Relaxed structures: F-43m ZnTe(110) on Pnma SrGd2O4(100)

5 cells of ZnTe(110) on 3 of SrGd2O4(100), with [1-11] along [010]; the film is strained by −1.8% and −3.5% in the plane and +2.2% along its normal. The learned potential PET-MAD placed the film on the substrate, for up to three pairs of terminations. DFT then relaxed up to 6 Å on each side of the interface, with the rest of the substrate held and the rest of the film rigid, and the same atoms of each slab alone.

The interface (48 Gd, 96 O, 24 Sr, 45 Te and 45 Zn atoms), relaxed in r2SCAN+rVV10:
258
Lattice="-10.3514 0 0 -3.4505 -11.9805 0 0 0 53.76" pbc="T T F"
Sr -9.485 -4.041 7.007
Sr -6.034 -4.041 7.007
Sr -2.584 -4.041 7.007
O -7.762 -2.338 7.241
O -4.312 -2.338 7.241
O -0.861 -2.338 7.241
O -11.215 -5.752 7.92
O -7.764 -5.752 7.92
O -4.314 -5.752 7.92
Gd -9.49 -1.287 8.451
Gd -6.04 -1.287 8.451
Gd -2.589 -1.287 8.451
O -12.939 -11.109 8.631
O -9.488 -11.109 8.631
O -6.038 -11.109 8.631
Gd -9.487 -7.269 8.652
Gd -6.037 -7.269 8.652
Gd -2.587 -7.269 8.652
O -11.213 -8.422 9.241
O -7.762 -8.422 9.241
O -4.312 -8.422 9.241
O -9.488 -3.426 9.433
O -6.037 -3.426 9.433
O -2.587 -3.426 9.433
Gd -11.213 -10.627 9.893
Gd -7.763 -10.627 9.893
Gd -4.313 -10.627 9.893
O -7.763 -0.973 9.997
O -4.313 -0.973 9.997
O -0.862 -0.973 9.997
Gd -11.213 -4.599 10.059
Gd -7.762 -4.599 10.059
Gd -4.312 -4.599 10.059
O -9.491 -6.192 10.516
O -6.04 -6.192 10.516
O -2.59 -6.192 10.516
O -12.939 -9.834 11.41
O -9.488 -9.834 11.41
O -6.038 -9.834 11.41
Sr -9.487 -1.709 11.748
Sr -6.037 -1.709 11.748
Sr -2.586 -1.709 11.748
Sr -11.214 -7.875 11.796
Sr -7.764 -7.875 11.796
Sr -4.314 -7.875 11.796
O -11.214 -3.91 12.14
O -7.764 -3.91 12.14
O -4.313 -3.91 12.14
O -7.763 -0.216 12.948
O -4.313 -0.216 12.948
O -0.863 -0.216 12.948
Gd -9.489 -4.664 13.427
Gd -6.038 -4.664 13.427
Gd -2.588 -4.664 13.427
Gd -12.939 -10.633 13.512
Gd -9.489 -10.633 13.512
Gd -6.038 -10.633 13.512
O -9.489 -6.941 13.531
O -6.038 -6.941 13.531
O -2.588 -6.941 13.531
O -11.214 -9.384 14.152
O -7.763 -9.384 14.152
O -4.313 -9.384 14.152
O -9.489 -2.597 14.367
O -6.038 -2.597 14.367
O -2.588 -2.597 14.367
O -11.214 -5.039 14.987
O -7.763 -5.039 14.987
O -4.313 -5.039 14.987
Gd -7.763 -1.348 15.007
Gd -4.313 -1.348 15.007
Gd -0.863 -1.348 15.007
Gd -11.214 -7.316 15.091
Gd -7.763 -7.316 15.091
Gd -4.313 -7.316 15.091
O -12.939 -11.764 15.57
O -9.489 -11.764 15.57
O -6.038 -11.764 15.57
O -9.489 -8.141 16.413
O -6.038 -8.141 16.413
O -2.588 -8.141 16.413
Sr -11.214 -10.19 16.773
Sr -7.763 -10.19 16.773
Sr -4.313 -10.19 16.773
Sr -9.489 -4.2 16.773
Sr -6.038 -4.2 16.773
Sr -2.588 -4.2 16.773
O -7.763 -2.151 17.132
O -4.313 -2.151 17.132
O -0.863 -2.151 17.132
O -11.214 -5.774 17.975
O -7.763 -5.774 17.975
O -4.313 -5.774 17.975
Gd -9.489 -7.338 18.539
Gd -6.038 -7.338 18.539
Gd -2.588 -7.338 18.539
Gd -9.489 -1.326 18.454
Gd -6.038 -1.326 18.454
Gd -2.588 -1.326 18.454
O -12.939 -11.03 18.558
O -9.489 -11.03 18.558
O -6.038 -11.03 18.558
O -11.214 -8.587 19.179
O -7.763 -8.587 19.179
O -4.313 -8.587 19.179
O -9.489 -3.394 19.394
O -6.038 -3.394 19.394
O -2.588 -3.394 19.394
Gd -11.214 -4.642 20.034
Gd -7.763 -4.642 20.034
Gd -4.313 -4.642 20.034
O -7.763 -0.951 20.015
O -4.313 -0.951 20.015
O -0.863 -0.951 20.015
Gd -11.214 -10.654 20.119
Gd -7.763 -10.654 20.119
Gd -4.313 -10.654 20.119
O -9.489 -6.207 20.597
O -6.038 -6.207 20.597
O -2.588 -6.207 20.597
O -12.941 -9.836 21.432
O -9.497 -9.839 21.441
O -6.026 -9.838 21.439
Sr -11.223 -7.718 21.769
Sr -7.76 -7.729 21.804
Sr -4.304 -7.713 21.794
Sr -9.488 -1.885 21.762
Sr -6.035 -1.865 21.769
Sr -2.586 -1.883 21.774
O -11.219 -3.818 22.161
O -7.764 -3.807 22.155
O -4.303 -3.819 22.16
O -0.872 -0.25 23.058
O -7.748 -0.244 23.057
O -4.31 -0.216 23.083
Gd -12.946 -10.643 23.507
Gd -9.497 -10.585 23.528
Gd -6.019 -10.601 23.517
O -9.514 -6.987 23.552
O -6.002 -6.977 23.58
O -2.595 -7.006 23.612
Gd -9.491 -4.639 23.64
Gd -6.035 -4.629 23.635
Gd -2.585 -4.643 23.672
O -7.743 -9.389 24.116
O -11.267 -9.455 24.243
O -4.275 -9.436 24.275
O -9.49 -2.454 24.325
O -2.585 -2.451 24.332
O -6.027 -2.446 24.305
O -11.203 -5.118 24.985
O -7.762 -5.104 24.956
O -4.323 -5.09 24.993
Gd -7.757 -1.327 24.969
Gd -4.311 -1.312 24.983
Gd -0.858 -1.307 24.981
Gd -11.172 -7.304 25.092
Gd -7.751 -7.279 25.146
Gd -4.364 -7.261 25.153
O -12.925 -11.735 25.625
O -9.488 -11.735 25.677
O -6.031 -11.732 25.671
O -9.51 -8.391 26.244
O -6.041 -8.249 26.345
Sr -7.758 -10.077 26.524
Sr -11.197 -10.187 26.637
Sr -4.354 -10.096 26.652
O -2.519 -8.256 26.764
Zn -12.426 -7.452 28.421
Te -2.871 -4.988 28.709
Te -6.386 -2.758 28.726
Te -9.722 -7.452 28.865
Te -9.857 -0.42 28.983
Te -6.362 -10.048 29.422
Zn -5.31 -5.013 29.435
Zn -8.773 -2.686 29.6
Zn -8.867 -9.572 29.896
Zn -1.897 -0.34 29.872
Te -2.838 -8.676 31.047
Zn -2.202 -4.351 31.13
Zn -5.681 -1.792 31.092
Zn -9.15 -6.606 31.235
Zn -12.621 -11.188 31.267
Te -6.471 -6.395 31.288
Te -9.987 -11.312 31.369
Te -9.935 -4.107 31.362
Zn -5.374 -8.739 31.462
Te -3.086 -1.88 31.452
Zn -12.502 -7.772 33.43
Te -6.46 -2.838 33.439
Zn -9.034 -10.115 33.519
Te -6.423 -10.039 33.501
Te -9.892 -7.674 33.514
Zn -5.6 -5.293 33.499
Te -2.989 -5.311 33.474
Zn -9.061 -2.898 33.514
Zn -2.175 -0.528 33.516
Te -9.928 -0.44 33.469
Zn -12.507 -11.311 35.688
Te -9.906 -11.259 35.689
Zn -5.606 -8.915 35.688
Te -3.005 -8.863 35.689
Zn -9.056 -6.519 35.688
Te -6.456 -6.467 35.689
Te -9.906 -4.071 35.689
Zn -2.155 -4.123 35.688
Zn -5.606 -1.727 35.688
Te -3.005 -1.675 35.689
Zn -9.056 -10.113 37.887
Te -6.456 -10.061 37.888
Zn -12.507 -7.717 37.887
Te -9.906 -7.665 37.888
Zn -5.606 -5.321 37.887
Te -3.005 -5.269 37.888
Zn -9.056 -2.925 37.887
Te -6.456 -2.873 37.888
Te -9.906 -0.477 37.888
Zn -2.155 -0.529 37.887
Zn -12.507 -11.311 40.086
Te -9.906 -11.259 40.086
Zn -5.606 -8.915 40.086
Te -3.005 -8.863 40.086
Zn -9.056 -6.519 40.086
Te -6.456 -6.467 40.086
Te -9.906 -4.071 40.086
Zn -2.155 -4.123 40.086
Zn -5.606 -1.727 40.086
Te -3.005 -1.675 40.086
Zn -9.045 -10.104 42.245
Zn -12.495 -7.708 42.245
Zn -5.594 -5.312 42.245
Zn -9.045 -2.916 42.245
Zn -2.144 -0.519 42.245
Te -6.44 -10.046 42.305
Te -9.89 -7.65 42.305
Te -2.989 -5.253 42.305
Te -6.44 -2.857 42.305
Te -9.89 -0.461 42.305
Te -9.909 -11.265 44.427
Te -3.008 -8.869 44.427
Te -6.459 -6.473 44.427
Te -9.909 -4.077 44.427
Te -3.008 -1.681 44.427
Zn -12.523 -11.333 44.576
Zn -5.622 -8.937 44.576
Zn -9.072 -6.54 44.576
Zn -2.171 -4.144 44.576
Zn -5.622 -1.748 44.576
Zn -8.779 -9.724 46.136
Zn -12.229 -7.328 46.136
Zn -5.329 -4.932 46.136
Zn -8.779 -2.536 46.136
Zn -1.878 -0.14 46.136
Te -6.349 -9.908 46.899
Te -9.799 -7.512 46.899
Te -2.898 -5.116 46.899
Te -6.349 -2.72 46.899
Te -9.799 -0.324 46.899

The strained slab of F-43m ZnTe(110) alone (45 Te and 45 Zn atoms), relaxed in r2SCAN+rVV10:
90
Lattice="-10.3514 0 0 -3.4505 -11.9805 0 0 0 32" pbc="T T F"
Te -6.343 -9.915 6.986
Te -9.794 -7.519 6.987
Te -2.893 -5.125 6.987
Te -6.342 -2.726 6.986
Te -9.792 -0.331 6.986
Zn -8.771 -9.729 7.753
Zn -12.222 -7.334 7.754
Zn -5.322 -4.936 7.752
Zn -8.77 -2.541 7.753
Zn -1.87 -0.144 7.752
Zn -12.515 -11.338 9.312
Zn -5.614 -8.943 9.313
Zn -9.065 -6.547 9.311
Zn -2.164 -4.15 9.31
Zn -5.614 -1.754 9.312
Te -9.9 -11.27 9.463
Te -3 -8.873 9.463
Te -6.449 -6.478 9.464
Te -9.901 -4.081 9.462
Te -2.999 -1.684 9.462
Zn -9.038 -10.11 11.645
Te -6.433 -10.052 11.583
Zn -12.488 -7.713 11.646
Te -9.883 -7.655 11.582
Zn -5.586 -5.317 11.646
Te -2.982 -5.259 11.582
Zn -9.037 -2.921 11.645
Te -6.433 -2.864 11.582
Te -9.883 -0.467 11.582
Zn -2.136 -0.525 11.645
Zn -12.502 -11.321 13.804
Te -9.902 -11.269 13.805
Zn -5.601 -8.925 13.804
Te -3.001 -8.873 13.805
Zn -9.052 -6.529 13.804
Te -6.452 -6.477 13.805
Te -9.902 -4.081 13.805
Zn -2.151 -4.133 13.804
Zn -5.601 -1.736 13.804
Te -3.001 -1.685 13.805
Zn -9.052 -10.123 16.003
Te -6.452 -10.071 16.003
Zn -12.502 -7.727 16.003
Te -9.902 -7.675 16.003
Zn -5.601 -5.331 16.003
Te -3.001 -5.279 16.003
Zn -9.052 -2.935 16.003
Te -6.452 -2.883 16.003
Te -9.902 -0.487 16.003
Zn -2.151 -0.538 16.003
Zn -12.502 -11.321 18.201
Te -9.902 -11.269 18.202
Zn -5.601 -8.925 18.201
Te -3.001 -8.873 18.202
Zn -9.052 -6.529 18.201
Te -6.452 -6.477 18.202
Te -9.902 -4.081 18.202
Zn -2.151 -4.133 18.201
Zn -5.601 -1.736 18.201
Te -3.001 -1.685 18.202
Zn -9.041 -10.114 20.361
Te -6.435 -10.055 20.421
Zn -12.491 -7.717 20.361
Te -9.886 -7.659 20.421
Zn -5.59 -5.321 20.361
Te -2.985 -5.263 20.421
Zn -9.041 -2.925 20.361
Te -6.435 -2.867 20.421
Te -9.886 -0.471 20.421
Zn -2.14 -0.529 20.361
Te -9.905 -11.275 22.543
Te -3.004 -8.879 22.543
Te -6.455 -6.483 22.543
Te -9.905 -4.087 22.543
Te -3.004 -1.69 22.543
Zn -12.519 -11.342 22.692
Zn -5.618 -8.946 22.692
Zn -9.068 -6.55 22.692
Zn -2.167 -4.154 22.692
Zn -5.618 -1.758 22.692
Zn -8.775 -9.734 24.251
Zn -12.225 -7.338 24.251
Zn -5.324 -4.941 24.251
Zn -8.775 -2.545 24.251
Zn -1.874 -0.149 24.251
Te -6.345 -9.918 25.014
Te -9.795 -7.522 25.014
Te -2.894 -5.126 25.014
Te -6.345 -2.73 25.014
Te -9.795 -0.334 25.014
